TaWCo4 (P-3m1)

The starting structure is a guess, made by putting other elements into another crystal's structure, and relaxing or resizing it with learned potentials.

How was it computed?
Our DFT code relaxed the cell in r2SCAN, with our DFT code's soft PAW datasets, plane waves to 500 eV, Gaussian smearing of 0.1 eV. A copy was also relaxed with the hybrid HSE06 (our DFT code), PBEsol (our DFT code) and the machine-learned potential PET-OMat-S.

Computing times, on virtual CPUs of a shared AMD EPYC server
Method | k-points | One run
r2SCAN (our DFT code) | 7×7×4 | 46 s on 1 CPU
PBEsol (our DFT code) | 7×7×4 | 27 s on 1 CPU
rMGGAC (VASP) | 7×7×4 | not given
rSCAN (VASP) | 7×7×4 | not given
HSE06 (our DFT code) | 7×7×4 | 55 s on 6 CPUs
PET-OMat-S | n/a | under 1 s on 1 CPU
PBEsol+DMFT (w2dynamics) | 8×8×4 | not given
One run is the wall time to compute the 12-atom cell from scratch, at fixed geometry with those k-points, plus any analysis of its bands, orbitals and charges, which differs between methods. DMFT's k-points and times are for primitive cells, which can have fewer atoms, and one run covers its bands and all the iterations of its loop.

The properties listed below are for a state with no moment on Co. HSE06 tends to make a metal's bands too wide and its moments too large, so a GGA is often nearer to measurement. The density of states is a broadened average over interpolated bands, and can be 20% or more from the value at the Fermi level itself.

Where are the atoms?
The crystal is trigonal, P-3m1 (No. 164), with a = 4.667 Å, c = 7.645 Å. Its sites are Co 1a (0, 0, 0), 1b (0, 0, 1/2), 6i (0.3356, 0.1678, 0.252); Ta 2d (1/3, 2/3, 0.076); W 2d (1/3, 2/3, 0.442).

What is known of its stability?
At 0 K, PBEsol finds no imaginary vibration at the zone centre, though PET-OMat-S finds a vibration that is very soft or unstable. In r2SCAN it is unstable against its elements.

What does the calculation predict?
Property | r2SCAN | HSE06 | PBEsol | PET-OMat-S
Formation energy (eV/atom) | 0.057 | 0.480 | −0.154 | −0.109
Volume per atom (Å³) | 12.02 | 11.95 | 11.91 | 12.36
Bulk modulus (GPa) | 292 | n/a | 296 | 222
Density of states within 0.4 eV of E_F (states/eV per atom) | 1.39 | 0.76 | 1.46 | n/a
Shear modulus (GPa) | 131 | n/a | 131 | 101
Debye temperature from elasticity (K) | 447 | n/a | 446 | 394
Highest phonon at Γ (cm⁻¹) | n/a | n/a | 402 | 378

It has no band gap in r2SCAN, and the states at the Fermi level are mainly Co d. It has none in HSE06 either. Dynamical mean-field theory (PBEsol+DMFT in w2dynamics; U = 7.3 eV and J = 0.88 eV on Co d) describes the paramagnet at 600 K. Such results depend on U and J. The paramagnet is a Fermi liquid. It has a mass enhancement of 1.4 and no large unscreened d moment.